Relaxed structures from a DFT study of B on P's site in In4AsP3 (P-43m)

They can include metastable forms and reference structures, such as a clean host or a free molecule. Learned potentials proposed many of the starting structures, and made any amorphous part.

A periodic cell (As6BIn24P17, charge -2), relaxed in r2SCAN+rVV10:
48
Lattice="-5.9341 -5.9341 5.9341 -5.9341 5.9341 5.9341 -5.9341 0 -11.8683" pbc="T T T"
P -8.847 0.016 -8.877
In -7.233 1.669 -7.632
In -10.322 -1.489 -7.43
As -5.974 0.009 -5.966
P -8.848 2.912 -5.985
P -8.933 -3.023 -5.921
In -7.479 -1.507 -4.462
In -10.334 1.492 -4.467
In -10.537 -4.262 -4.264
In -13.179 -1.686 -4.261
B -11.854 -2.972 -2.981
P -5.955 -2.977 -2.983
P -14.779 -0.032 -3.017
P -2.958 -0.012 -2.975
P -11.858 2.948 -2.984
P -8.936 -0.035 -2.949
In -10.539 -1.679 -1.7
In -7.486 -4.446 -1.522
In -16.239 -1.501 -1.506
In -4.435 -1.526 -1.521
In -13.373 1.488 -1.498
In -7.449 1.487 -1.544
In -10.365 4.444 -1.519
P -8.936 -2.938 -0.043
As -17.734 0.009 0.012
As -11.82 -0.039 -0.041
As -5.931 -0.001 -0.005
P -8.895 2.959 -0.013
In -10.354 -4.448 1.465
In -13.393 -1.497 1.464
In -7.445 -1.539 1.489
In -1.488 -1.488 1.488
In -10.374 1.492 1.488
In -4.371 1.487 1.492
In -7.421 4.409 1.498
P -11.864 -2.97 2.94
P -14.867 0.01 2.913
P -5.921 -2.97 2.975
P -8.892 -0.004 2.958
P -5.897 2.958 2.957
In -10.342 -1.537 4.429
In -7.405 1.49 4.427
In -7.423 -4.453 4.455
As -11.861 0.001 5.915
P -8.891 2.958 5.921
P -8.849 -2.941 5.952
As -5.958 -0.04 5.955
In -10.341 1.489 7.454

A periodic cell (As6BIn24P17), relaxed in r2SCAN+rVV10:
48
Lattice="-5.9341 -5.9341 5.9341 -5.9341 5.9341 5.9341 -5.9341 0 -11.8683" pbc="T T T"
In -7.431 -1.444 -10.336
P -8.839 0.109 -8.859
In -7.399 1.828 -7.516
In -10.309 -1.462 -7.444
P -8.826 -2.974 -6.009
As -5.961 0.116 -6.028
As -11.834 -5.84 -5.871
As -11.903 -0.117 -5.867
P -8.967 2.973 -5.877
In -7.436 -1.451 -4.489
In -10.418 -4.125 -4.381
In -13.339 -1.807 -4.359
In -10.396 1.434 -4.397
B -11.836 -2.958 -2.978
P -14.776 -0.097 -2.998
P -2.964 -0.017 -2.973
P -11.865 2.974 -2.976
P -5.984 2.955 -2.984
P -8.955 -0.101 -2.945
In -10.429 -1.792 -1.562
In -10.37 4.497 -1.556
In -7.427 -4.427 -1.524
In -16.311 -1.46 -1.472
In -4.424 -1.537 -1.509
In -13.323 1.43 -1.542
In -7.49 1.472 -1.53
As -11.812 -0.094 -0.053
P -8.856 -2.988 0.038
As -5.945 -0.007 -0.017
P -8.931 2.988 -0.047
In -10.361 -4.434 1.509
In -13.408 -1.457 1.509
In -7.408 -1.515 1.528
In -10.351 1.483 1.472
In -4.452 1.49 1.51
In -7.443 4.389 1.502
P -14.886 0.108 2.907
P -11.867 2.979 2.909
P -5.875 -2.97 2.979
P -8.901 -0.01 2.971
P -5.939 2.957 3.015
In -7.428 -4.437 4.414
In -10.393 -1.519 4.41
In -7.449 1.468 4.48
P -8.944 -3.005 5.892
As -11.869 -0.003 5.937
P -8.88 2.982 5.973
In -10.32 1.464 7.455

A periodic cell (As6BIn24P17, atomic moments summing to 1.1 μB), relaxed in r2SCAN+rVV10:
48
Lattice="-5.9341 -5.9341 5.9341 -5.9341 5.9341 5.9341 -5.9341 0 -11.8683" pbc="T T T"
In -7.44 -1.483 -10.351
P -8.9 0.024 -8.888
In -7.411 1.697 -7.605
In -10.346 -1.501 -7.426
As -5.949 0.09 -6.029
As -11.852 -5.845 -5.85
P -8.883 -2.977 -5.935
As -11.894 -0.087 -5.862
P -8.914 2.959 -5.945
In -7.423 -1.462 -4.492
In -10.369 1.489 -4.436
In -10.39 -4.236 -4.266
In -13.344 -1.67 -4.264
B -11.866 -2.982 -2.977
P -14.829 -0.023 -2.956
P -8.903 -0.024 -2.988
P -2.964 0.007 -2.971
P -11.866 2.966 -2.971
P -5.942 2.963 -2.977
In -10.392 -1.67 -1.676
In -7.421 -4.441 -1.516
In -16.312 -1.458 -1.454
In -4.426 -1.526 -1.534
In -13.363 1.488 -1.508
In -7.456 1.496 -1.52
In -10.359 4.453 -1.527
As -11.835 -0.087 -0.082
P -8.898 -2.976 -0.032
As -5.94 -0.013 -0.016
P -8.906 2.972 -0.014
In -10.359 -4.423 1.486
In -13.386 -1.499 1.482
In -7.444 -1.519 1.494
In -10.355 1.469 1.464
In -4.447 1.494 1.508
In -7.437 4.41 1.523
P -14.832 0.024 2.943
P -11.867 2.962 2.91
P -5.925 -2.969 2.965
P -8.903 -0.015 2.963
P -5.935 2.962 3.015
In -7.441 -4.42 4.442
In -10.36 -1.521 4.434
In -7.444 1.467 4.464
As -11.859 -0.01 5.941
P -8.895 2.973 5.938
P -8.903 -2.976 5.959
In -10.344 1.497 7.447

A periodic cell (As6BIn24P17, charge +2), relaxed in r2SCAN+rVV10:
48
Lattice="-5.9341 -5.9341 5.9341 -5.9341 5.9341 5.9341 -5.9341 0 -11.8683" pbc="T T T"
In -7.216 1.466 -7.68
P -8.849 2.857 -6.117
P -8.763 -2.905 -6.031
As -11.786 0.003 -5.956
As -6.034 0.016 -5.787
In -10.226 -4.503 -4.856
In -10.267 1.506 -4.446
In -7.461 -1.509 -4.305
P -11.816 2.992 -3.052
P -8.953 -0.026 -2.915
P -2.97 -0.025 -2.944
P -5.966 2.927 -2.939
P -9.696 -5.142 -2.445
B -11.024 -3.818 -2.322
In -10.329 -1.743 -1.638
In -13.291 1.5 -1.619
In -4.442 -1.525 -1.506
In -7.508 1.492 -1.475
In -7.47 -4.263 -1.39
In -10.535 4.456 -1.428
As -11.783 -0.036 -0.14
As -5.937 0.012 -0.019
P -8.958 3.01 -0.04
P -8.868 -2.857 0.19
In -13.08 -1.824 1.143
In -10.315 -4.449 1.536
In -1.543 -1.523 1.5
In -10.361 1.493 1.484
In -4.446 1.503 1.489
In -7.486 4.417 1.501
In -7.406 -1.4 1.594
P -2.944 0.024 2.925
P -5.954 2.958 2.931
P -5.917 -2.936 2.967
P -8.911 0.057 3.005
P -11.869 2.925 2.977
In -7.442 -4.399 4.349
In -10.415 -1.463 4.374
In -4.373 -1.501 4.364
In -7.434 1.541 4.441
In -4.425 4.38 4.366
As -5.991 5.883 5.848
P -8.952 -2.989 5.866
As -11.945 -0.014 5.902
P -8.914 2.961 5.935
In -7.737 -1.225 7.128
In -10.44 1.53 7.381
P -8.957 0.042 8.895

A periodic cell (As6BIn24P17, charge +2, atomic moments summing to 1.1 μB), relaxed in r2SCAN+rVV10:
48
Lattice="-5.9341 -5.9341 5.9341 -5.9341 5.9341 5.9341 -5.9341 0 -11.8683" pbc="T T T"
P -8.799 0.105 -8.971
In -10.244 -1.45 -7.55
In -7.174 1.496 -7.548
P -8.8 -2.917 -6.062
P -8.855 2.867 -6.072
As -11.768 0.011 -5.999
As -6.008 -0.028 -5.755
In -10.501 -4.219 -4.789
In -10.299 1.492 -4.427
In -7.513 -1.548 -4.33
P -2.99 -0.028 -2.963
P -11.819 3.006 -3.044
P -9.005 -0.088 -2.912
P -6.019 2.943 -2.924
P -9.605 -5.242 -2.536
B -10.937 -3.895 -2.456
In -13.306 1.506 -1.618
In -10.379 -1.778 -1.541
In -4.444 -1.54 -1.513
In -7.529 1.443 -1.477
In -7.466 -4.303 -1.371
In -10.503 4.437 -1.41
As -11.812 -0.031 -0.118
As -5.929 -0.003 -0.017
P -8.947 2.979 -0.026
P -8.868 -2.896 0.204
In -13.176 -1.727 1.224
In -1.499 -1.479 1.465
In -10.364 1.492 1.498
In -4.437 1.519 1.469
In -7.482 4.416 1.497
In -10.36 -4.43 1.563
In -7.4 -1.41 1.598
P -5.943 2.962 2.924
P -5.887 -2.927 2.971
P -8.914 0.045 3.005
P -11.895 2.916 2.975
In -7.428 -4.431 4.329
In -10.424 -1.471 4.377
In -7.437 1.552 4.431
In -4.4 4.382 4.355
P -8.942 -3.003 5.826
As -5.945 5.898 5.814
As -11.917 -0.011 5.928
P -8.899 2.975 5.939
In -7.701 -1.249 7.076
In -10.402 1.532 7.399
P -8.908 0.009 8.867

A periodic cell (As6BIn24P17, charge +4), relaxed in r2SCAN+rVV10:
48
Lattice="-5.9341 -5.9341 5.9341 -5.9341 5.9341 5.9341 -5.9341 0 -11.8683" pbc="T T T"
In -7.612 1.521 -7.373
P -8.755 -2.832 -6.12
As -5.758 0.152 -6.017
P -9.019 3.002 -5.913
In -10.068 -4.501 -4.834
In -7.497 -1.438 -4.4
In -10.393 1.419 -4.398
P -11.87 2.977 -3.065
P -2.91 -0.04 -2.966
P -9.095 -0.185 -2.91
P -6.012 2.863 -2.931
P -9.581 -5.279 -2.484
In -13.343 1.487 -1.655
B -10.956 -4.354 -1.492
In -7.395 -4.211 -1.475
In -4.405 -1.518 -1.535
In -7.547 1.335 -1.499
In -10.375 4.279 -1.543
In -10.531 -1.889 -1.448
As -11.863 -0.014 -0.101
P -8.882 2.937 -0.054
As -5.889 0 -0.038
P -8.799 -2.854 0.149
In -13.122 -1.762 1.262
In -4.458 1.573 1.446
In -7.44 4.463 1.413
In -1.487 -1.454 1.46
In -10.331 1.49 1.458
In -10.188 -4.334 1.649
In -7.385 -1.332 1.585
P -11.839 3.023 2.848
P -5.919 -2.936 2.905
P -2.931 0.09 2.873
P -5.97 2.992 2.89
P -8.936 0.053 2.992
In -7.413 -4.372 4.339
In -10.438 -1.488 4.348
In -4.417 -1.476 4.286
In -4.504 4.441 4.335
In -7.459 1.585 4.395
P -8.955 -2.979 5.811
As -11.904 0.046 5.835
As -5.883 0.018 5.829
As -5.938 -5.876 5.875
P -8.879 3.011 5.926
In -7.762 -1.199 7.047
In -10.399 1.556 7.347
P -8.961 0.022 8.856

A periodic cell (As6BIn24P17, charge -4), relaxed in r2SCAN+rVV10:
48
Lattice="-5.9341 -5.9341 5.9341 -5.9341 5.9341 5.9341 -5.9341 0 -11.8683" pbc="T T T"
P -8.808 -0.008 -8.906
In -7.215 1.655 -7.618
In -10.302 -1.487 -7.464
P -8.917 -3.027 -5.968
As -5.919 -0.012 -5.973
P -8.799 2.947 -5.962
In -7.46 -1.549 -4.492
In -10.31 1.48 -4.507
In -10.534 -4.239 -4.281
In -13.176 -1.666 -4.231
P -11.873 2.939 -3.066
B -11.846 -2.963 -2.965
P -5.984 -2.988 -2.96
P -8.918 -0.069 -3.024
P -14.761 0.003 -3.011
P -2.997 0.146 -2.928
In -10.541 -1.647 -1.681
In -7.427 1.475 -1.661
In -10.368 4.466 -1.666
In -4.442 -1.49 -1.557
In -16.188 -1.48 -1.494
In -13.316 1.473 -1.5
P -8.9 2.961 -0.289
P -8.902 -2.935 -0.086
As -17.76 0.029 -0.022
As -5.957 0.027 0.001
As -11.71 0.06 0.014
In -13.33 -1.427 1.442
In -10.339 -4.365 1.451
In -7.476 -1.533 1.499
In -4.339 1.485 1.492
In -10.159 1.698 1.579
In -7.982 3.868 2
P -11.847 -2.919 2.923
P -5.88 -2.949 2.923
P -14.837 0.071 2.871
P -8.913 -0.054 3.013
P -5.77 2.928 3.009
In -7.421 -4.338 4.433
In -7.401 1.511 4.39
In -10.428 -1.49 4.537
In -13.342 1.408 4.491
As -5.944 -0.058 5.933
P -8.945 2.933 5.895
P -8.843 -2.903 5.984
As -12.073 -0.207 6.144
In -10.406 1.41 7.378
In -7.445 4.412 7.357

A periodic cell (As6BIn24P17, charge -1, atomic moments summing to 0.6 μB), relaxed in r2SCAN+rVV10:
48
Lattice="-5.9341 -5.9341 5.9341 -5.9341 5.9341 5.9341 -5.9341 0 -11.8683" pbc="T T T"
In -7.43 -1.457 -10.351
P -8.846 0.077 -8.863
In -7.33 1.77 -7.554
In -10.316 -1.466 -7.433
P -8.876 -2.987 -5.963
As -5.972 0.072 -5.998
As -11.822 -5.87 -5.887
As -11.908 -0.082 -5.884
P -8.923 2.955 -5.919
In -7.449 -1.473 -4.471
In -10.375 1.46 -4.429
In -10.47 -4.176 -4.324
In -13.274 -1.755 -4.312
B -11.852 -2.96 -2.975
P -5.945 -2.964 -2.999
P -14.781 -0.064 -3.002
P -2.964 -0.012 -2.971
P -11.866 2.966 -2.977
P -5.966 2.961 -2.986
P -8.953 -0.07 -2.945
In -10.475 -1.744 -1.618
In -7.455 -4.436 -1.517
In -16.288 -1.472 -1.483
In -4.43 -1.527 -1.51
In -13.352 1.462 -1.517
In -7.48 1.48 -1.535
In -10.37 4.477 -1.535
P -8.894 -2.967 0.006
As -11.819 -0.067 -0.048
As -5.944 -0.001 -0.01
P -8.919 2.977 -0.028
In -10.364 -4.439 1.492
In -13.406 -1.468 1.492
In -7.428 -1.523 1.514
In -10.368 1.489 1.481
In -4.422 1.494 1.502
In -7.436 4.404 1.501
P -14.882 0.068 2.914
P -5.897 -2.966 2.982
P -8.901 -0.005 2.966
P -5.927 2.96 2.992
In -7.43 -4.442 4.435
In -10.376 -1.525 4.418
In -7.431 1.479 4.46
P -8.908 -2.974 5.919
As -11.864 0.002 5.932
P -8.885 2.976 5.953
In -10.329 1.481 7.46

A periodic cell (As6BIn24P17, charge +1, atomic moments summing to 0.6 μB), relaxed in r2SCAN+rVV10:
48
Lattice="-5.9341 -5.9341 5.9341 -5.9341 5.9341 5.9341 -5.9341 0 -11.8683" pbc="T T T"
In -7.442 -1.472 -10.337
P -8.891 0.055 -8.883
In -7.453 1.75 -7.567
In -10.336 -1.503 -7.436
P -8.845 -2.977 -5.975
As -5.937 0.117 -6.047
As -11.889 -0.127 -5.85
P -8.947 2.965 -5.912
As -11.867 -5.83 -5.849
In -7.418 -1.456 -4.499
In -10.39 1.465 -4.412
In -10.363 -4.195 -4.324
In -13.397 -1.717 -4.304
B -11.837 -2.996 -2.98
P -8.911 -0.052 -2.988
P -2.969 -0.009 -2.973
P -5.963 2.948 -2.978
P -11.865 2.969 -2.973
P -14.826 -0.056 -2.948
In -10.364 -1.706 -1.619
In -4.426 -1.536 -1.522
In -13.336 1.462 -1.531
In -7.468 1.483 -1.514
In -10.355 4.468 -1.549
In -16.332 -1.458 -1.443
As -11.831 -0.105 -0.08
P -8.87 -2.993 -0.007
As -5.949 -0.022 -0.013
P -8.917 2.979 -0.03
In -10.352 -4.422 1.502
In -13.388 -1.493 1.495
In -7.429 -1.52 1.513
In -10.34 1.469 1.465
In -4.474 1.486 1.511
In -7.44 4.393 1.523
P -14.837 0.054 2.931
P -11.86 2.967 2.897
P -5.911 -2.979 2.971
P -8.908 -0.029 2.97
P -5.945 2.951 3.033
In -7.449 -4.423 4.424
In -10.385 -1.526 4.426
In -13.337 1.495 4.414
In -7.467 1.458 4.48
P -8.933 -3.003 5.937
As -11.863 -0.016 5.944
P -8.893 2.972 5.963
In -10.339 1.477 7.452

A periodic cell (As6BIn24P17, charge +1, atomic moments summing to 1.7 μB), relaxed in r2SCAN+rVV10:
48
Lattice="-5.9341 -5.9341 5.9341 -5.9341 5.9341 5.9341 -5.9341 0 -11.8683" pbc="T T T"
In -7.442 -1.492 -10.356
P -8.894 0.026 -8.893
In -7.375 1.651 -7.583
In -10.345 -1.502 -7.422
As -5.937 0.068 -6.01
P -8.896 2.946 -5.957
As -11.856 -5.864 -5.871
P -8.903 -2.99 -5.927
As -11.896 -0.071 -5.882
In -7.44 -1.475 -4.489
In -10.374 1.484 -4.443
In -10.423 -4.279 -4.286
In -13.319 -1.649 -4.285
B -11.869 -2.969 -2.975
P -14.826 -0.021 -2.969
P -8.909 -0.029 -2.981
P -2.965 0.009 -2.967
P -11.864 2.965 -2.973
P -5.937 2.962 -2.975
In -10.42 -1.656 -1.66
In -7.426 -4.419 -1.523
In -16.294 -1.474 -1.465
In -4.426 -1.52 -1.532
In -13.354 1.484 -1.503
In -7.46 1.505 -1.522
In -10.35 4.44 -1.525
As -11.833 -0.073 -0.058
P -8.904 -2.963 -0.032
As -5.937 -0.01 -0.017
P -8.899 2.97 -0.007
In -10.353 -4.424 1.49
In -13.384 -1.512 1.481
In -7.435 -1.511 1.498
In -10.346 1.477 1.479
In -4.442 1.515 1.509
In -7.439 4.418 1.526
P -14.834 0.022 2.944
P -11.87 2.968 2.912
P -5.927 -2.967 2.974
P -8.9 -0.019 2.963
P -5.937 2.963 3.012
In -7.448 -4.419 4.444
In -10.37 -1.507 4.43
In -7.453 1.473 4.456
As -11.869 -0.004 5.942
P -8.9 2.971 5.936
P -8.9 -2.959 5.958
In -10.351 1.512 7.446

A periodic cell (As6BIn24P17, charge +3, atomic moments summing to 0.5 μB), relaxed in r2SCAN+rVV10:
48
Lattice="-5.9341 -5.9341 5.9341 -5.9341 5.9341 5.9341 -5.9341 0 -11.8683" pbc="T T T"
In -7.512 1.607 -7.678
P -8.713 -2.834 -6.107
As -5.75 0.219 -5.983
P -8.958 2.896 -6.009
In -10.034 -4.516 -4.856
In -7.443 -1.338 -4.456
In -10.355 1.423 -4.41
P -5.945 -2.896 -3.072
P -11.824 2.994 -3.065
P -9.082 -0.19 -2.907
P -2.909 -0.061 -2.916
P -6.004 2.869 -2.926
P -9.658 -5.209 -2.485
B -11.132 -4.266 -1.657
In -13.306 1.497 -1.667
In -7.461 -4.198 -1.466
In -4.425 -1.545 -1.512
In -7.566 1.361 -1.509
In -10.398 4.354 -1.493
In -10.467 -1.905 -1.394
As -11.857 -0.02 -0.094
As -5.914 0.004 -0.049
P -8.902 2.949 -0.043
P -8.764 -2.851 0.237
In -13.112 -1.833 1.198
In -4.469 1.544 1.437
In -7.448 4.456 1.436
In -1.495 -1.474 1.47
In -10.362 1.507 1.481
In -7.353 -1.333 1.622
In -10.18 -4.376 1.661
P -5.91 -2.943 2.946
P -2.988 0.027 2.858
P -5.961 2.98 2.896
P -8.94 0.059 2.997
In -4.403 -1.502 4.337
In -7.412 -4.392 4.359
In -10.448 -1.477 4.359
In -7.458 1.574 4.402
In -4.484 4.404 4.37
P -8.96 -2.982 5.823
As -11.933 0.052 5.838
As -5.928 -5.898 5.885
As -5.888 0.008 5.853
P -8.886 2.983 5.941
In -7.767 -1.21 7.076
In -10.416 1.538 7.368
P -8.963 0.018 8.882

A periodic cell (As12BIn48P35, charge -2), relaxed in r2SCAN+rVV10:
96
Lattice="5.9341 11.8683 5.9341 5.9341 5.9341 -11.8683 -5.9341 11.8683 -5.9341" pbc="T T T"
In 1.33 19.49 -16.121
P 0.002 14.847 -14.837
In 1.51 16.331 -13.368
In 4.377 19.308 -13.377
In 4.399 25.224 -13.393
As 0.011 11.867 -11.869
P -2.964 14.832 -11.865
P 2.963 14.835 -11.871
As -0.042 17.827 -11.9
As 5.922 17.806 -11.875
P 2.928 20.802 -11.9
As 5.925 23.736 -11.866
P 3.011 8.933 -11.835
As 5.895 11.838 -11.836
In -1.49 16.31 -10.37
In 4.43 16.284 -10.359
In 1.506 19.299 -10.404
In 7.434 19.303 -10.36
In 4.402 22.208 -10.383
In 7.438 25.246 -10.36
In 1.536 13.356 -10.342
In 4.616 10.187 -10.178
P 3.009 5.958 -8.865
P 0.025 8.894 -8.903
B 5.938 8.893 -8.9
P 3.005 11.836 -8.926
P 8.867 11.838 -8.873
P -2.959 11.861 -8.899
P 0.001 14.824 -8.904
P 5.935 14.817 -8.899
P 2.964 17.801 -8.906
P 8.905 17.804 -8.895
P 5.936 20.776 -8.901
P 2.97 23.737 -8.904
In 4.609 7.622 -7.615
In 7.256 10.189 -7.623
In 1.504 22.225 -7.453
In 1.549 10.366 -7.436
In 4.425 13.339 -7.429
In -1.522 13.391 -7.421
In 1.502 16.293 -7.445
In 7.439 16.285 -7.447
In 4.433 19.302 -7.448
In 10.363 19.3 -7.399
In 7.468 22.21 -7.421
In 4.436 25.246 -7.445
P 3.001 8.869 -5.961
As 5.975 11.838 -5.96
As 0.008 5.929 -5.93
P -2.962 8.898 -5.936
As -5.888 11.893 -5.902
As 0.001 11.86 -5.941
P -3 14.802 -5.91
P 2.966 14.832 -5.933
P 8.908 14.836 -5.931
As -0.007 17.798 -5.931
As 5.947 17.805 -5.93
P 2.973 20.767 -5.936
In 4.423 10.371 -4.466
In 1.531 7.459 -4.443
In -1.523 10.382 -4.413
In 1.492 13.379 -4.426
In 7.429 13.364 -4.446
In -1.552 16.298 -4.434
In 4.433 16.291 -4.432
In 10.361 16.331 -4.438
In 1.504 19.307 -4.43
In 7.495 19.304 -4.43
In 4.444 22.224 -4.423
P -2.965 5.934 -2.964
P 2.963 5.93 -2.966
P -0.001 8.898 -2.974
P 5.937 8.902 -2.985
P -3.003 11.892 -3.002
P 2.966 11.868 -2.97
P -0.02 14.837 -2.965
P 5.943 14.836 -2.962
P 2.971 17.8 -2.965
P -0.001 20.763 -2.963
P 0.001 2.962 -2.95
In 1.509 4.439 -1.47
In -1.49 7.432 -1.491
In 4.43 7.445 -1.52
In 1.5 10.361 -1.511
In 4.427 13.375 -1.512
In 1.493 16.293 -1.511
In 7.468 16.315 -1.521
In 4.442 19.313 -1.509
In 1.494 22.241 -1.493
P 2.964 8.898 -0.003
As 5.936 11.865 0.005
P 2.966 14.835 0.002
In 1.508 7.405 1.497
In 4.42 10.356 1.509
In 7.443 13.379 1.517
In 4.434 16.292 1.516

A periodic cell (As12BIn48P35, atomic moments summing to 1.2 μB), relaxed in r2SCAN+rVV10:
96
Lattice="5.9341 11.8683 5.9341 5.9341 5.9341 -11.8683 -5.9341 11.8683 -5.9341" pbc="T T T"
In 1.411 19.505 -16.133
P -0.004 14.867 -14.833
P 2.939 17.851 -14.848
In 4.43 13.371 -13.351
In 1.503 16.339 -13.365
In 4.426 19.306 -13.364
In 4.408 25.233 -13.372
P 2.972 8.94 -11.863
As -0.005 11.893 -11.87
P 2.96 14.856 -11.871
As -0.043 17.861 -11.909
P 2.962 20.776 -11.87
As 5.97 6.017 -11.803
As 5.896 11.841 -11.823
In 7.441 13.346 -10.355
In 1.519 13.379 -10.353
In -1.517 16.321 -10.373
In 4.437 16.296 -10.36
In 1.506 19.299 -10.379
In 4.422 22.235 -10.371
In 7.438 25.27 -10.349
In 4.54 10.171 -10.222
P 3.005 5.999 -8.886
P 0.004 8.918 -8.906
B 5.915 8.938 -8.917
P 8.864 11.831 -8.866
P -2.975 11.888 -8.897
P 2.994 11.85 -8.938
P 5.938 14.83 -8.901
P -0.012 14.854 -8.905
P 2.967 17.803 -8.902
P 5.934 20.783 -8.902
P 2.966 23.745 -8.905
In 4.548 7.629 -7.562
In 7.34 10.146 -7.568
In 1.519 10.39 -7.451
In 4.429 13.347 -7.452
In 1.5 22.236 -7.45
In 4.424 25.266 -7.45
In -1.526 13.395 -7.427
In 1.507 16.298 -7.441
In 7.438 16.299 -7.449
In 4.425 19.319 -7.448
In 10.357 19.322 -7.41
In 7.441 22.245 -7.437
P 2.979 8.917 -5.957
As 5.968 11.817 -5.994
P 2.958 2.986 -5.942
As 0 5.943 -5.942
P -2.965 8.92 -5.928
As -0.006 11.884 -5.933
P 2.973 14.829 -5.941
P -2.986 14.855 -5.912
P 8.907 14.853 -5.932
As 0.009 17.819 -5.925
As 5.936 17.812 -5.939
P 2.967 20.784 -5.934
In 4.429 10.379 -4.45
In 7.444 13.358 -4.462
In 1.514 7.452 -4.447
In -1.519 10.389 -4.412
In 1.505 13.387 -4.424
In -1.516 16.319 -4.424
In 4.426 16.3 -4.438
In 10.361 16.342 -4.43
In 1.511 19.334 -4.414
In 7.455 19.322 -4.441
In 4.428 22.246 -4.428
P -0.002 2.984 -2.953
P -2.966 5.952 -2.967
P 2.964 5.956 -2.966
P 0.001 8.908 -2.969
P 5.935 8.909 -2.981
P 2.975 11.878 -2.969
P -0.004 14.845 -2.964
P 5.948 14.839 -2.987
P 2.971 17.812 -2.965
P -0.004 20.789 -2.939
In 1.496 4.454 -1.482
In 4.439 7.454 -1.511
In 1.52 10.355 -1.509
In 4.436 13.387 -1.511
In 1.504 16.303 -1.508
In 7.458 16.326 -1.531
In 4.433 19.329 -1.513
In 1.502 22.27 -1.472
P 2.971 8.894 0.011
As 0.017 11.867 0
As 5.935 11.875 0.003
P 2.973 14.845 -0.001
As 0.005 17.816 0.006
In 4.425 10.367 1.514
In 1.513 13.385 1.512
In 7.428 13.396 1.512
In 4.427 16.304 1.513
P 2.975 11.879 2.976

A periodic cell (As12BIn48P35, charge -1, atomic moments summing to 0.6 μB), relaxed in r2SCAN+rVV10:
96
Lattice="5.9341 11.8683 5.9341 5.9341 5.9341 -11.8683 -5.9341 11.8683 -5.9341" pbc="T T T"
As 0.038 17.852 -17.755
In 1.395 19.539 -16.18
P 2.92 17.848 -14.874
P 2.964 11.869 -14.835
P -0.002 14.846 -14.836
In 4.434 13.356 -13.353
In 1.505 16.337 -13.38
In 4.407 19.287 -13.381
In 4.393 25.208 -13.38
As 0.004 11.867 -11.873
P 2.955 14.838 -11.88
As -0.042 17.851 -11.92
P 2.964 20.756 -11.865
As 5.933 23.732 -11.863
As 5.888 11.811 -11.825
In 7.435 13.316 -10.359
In 1.535 13.351 -10.357
In -1.495 16.316 -10.384
In 4.43 16.272 -10.361
In 1.504 19.279 -10.377
In 4.418 22.215 -10.371
In 7.438 25.254 -10.359
In 4.538 10.132 -10.241
P 3.02 5.993 -8.872
P 0.008 8.895 -8.903
B 5.934 8.892 -8.916
P 3.005 11.814 -8.938
P 8.851 11.797 -8.864
P 0.003 14.829 -8.919
P 5.935 14.804 -8.902
P 2.968 17.782 -8.899
P 0.002 20.764 -8.914
P 5.933 20.763 -8.903
P 2.973 23.732 -8.902
In 7.318 10.116 -7.551
In 4.547 7.678 -7.547
In 1.505 22.221 -7.45
In 1.518 10.377 -7.443
In 4.428 13.32 -7.447
In -1.511 13.38 -7.446
In 1.508 16.275 -7.44
In 7.437 16.275 -7.449
In 4.425 19.299 -7.445
In 10.36 19.288 -7.426
In 7.446 22.22 -7.441
In 4.431 25.251 -7.445
As 5.975 11.809 -5.978
P 2.964 2.971 -5.936
P -2.964 8.903 -5.938
P 2.962 8.906 -5.933
As -0.009 11.865 -5.934
P -2.967 14.83 -5.945
P 2.974 14.807 -5.938
P 8.911 14.837 -5.927
As 0.004 17.794 -5.931
As 5.935 17.79 -5.937
P 2.968 20.764 -5.933
P 8.902 20.769 -5.94
In 7.441 13.35 -4.452
In 1.51 7.445 -4.436
In -1.531 10.384 -4.411
In 4.426 10.376 -4.443
In 1.5 13.368 -4.424
In -1.527 16.299 -4.43
In 4.429 16.278 -4.435
In 10.365 16.337 -4.426
In 1.505 19.307 -4.422
In 7.458 19.296 -4.432
In 4.434 22.225 -4.429
P -0.001 2.961 -2.959
P 2.963 5.93 -2.972
P -0.01 8.894 -2.969
P 2.968 11.865 -2.957
P -0.01 14.828 -2.967
P 5.954 14.831 -2.972
P 2.969 17.789 -2.968
P 2.966 23.728 -2.97
P -0.01 20.758 -2.949
In 1.502 4.442 -1.489
In 4.433 7.433 -1.517
In 1.508 10.341 -1.506
In 4.435 13.377 -1.508
In 1.498 16.287 -1.51
In 7.474 16.327 -1.526
In 4.431 19.308 -1.511
In 1.492 22.25 -1.484
P 2.963 8.869 0.005
As -0.002 11.85 -0.004
As 5.933 11.856 0.003
P 2.967 14.83 0.001
As 5.935 17.793 0
In 4.419 10.342 1.506
In 1.502 13.363 1.503
In 7.438 13.377 1.508
In 4.426 16.29 1.514
P 2.965 11.854 2.964

A periodic cell (As6BIn24P17, charge -1, atomic moments summing to 0.6 μB), relaxed in r2SCAN+rVV10:
48
Lattice="-5.9341 -5.9341 5.9341 -5.9341 5.9341 5.9341 -5.9341 0 -11.8683" pbc="T T T"
In -7.34 1.616 -7.688
In -10.354 -1.508 -7.391
As -5.959 0.054 -6.004
P -8.85 2.936 -5.995
As -11.836 -5.896 -5.875
P -8.939 -3.003 -5.876
As -11.899 -0.049 -5.865
In -7.455 -1.468 -4.476
In -10.337 1.519 -4.463
In -10.467 -4.325 -4.194
In -13.271 -1.604 -4.17
B -11.849 -2.97 -2.967
P -5.948 -2.957 -2.999
P -8.888 0.026 -2.977
P -2.966 0.021 -2.966
P -11.865 2.958 -2.971
P -14.84 0.023 -2.946
In -10.47 -1.596 -1.753
In -7.452 -4.431 -1.512
In -16.284 -1.48 -1.464
In -4.43 -1.51 -1.529
In -13.381 1.52 -1.466
In -7.433 1.521 -1.515
In -10.358 4.433 -1.507
P -8.943 -2.931 -0.071
As -11.818 -0.039 -0.059
As -5.938 -0.004 -0.004
P -8.897 2.967 0.013
In -10.356 -4.416 1.464
In -13.364 -1.502 1.461
In -7.464 -1.525 1.483
In -1.506 -1.503 1.502
In -10.374 1.487 1.492
In -4.418 1.502 1.507
In -7.433 4.427 1.53
P -11.845 -2.955 2.96
P -5.946 -2.958 2.981
P -14.818 -0.022 2.953
P -8.898 -0.005 2.967
P -2.982 -0.021 2.972
P -5.922 2.965 2.997
In -7.436 -4.423 4.474
In -10.331 -1.521 4.458
In -7.426 1.478 4.454
As -11.864 0 5.936
P -8.904 2.964 5.926
P -8.853 -2.935 6.005
In -10.363 1.514 7.455
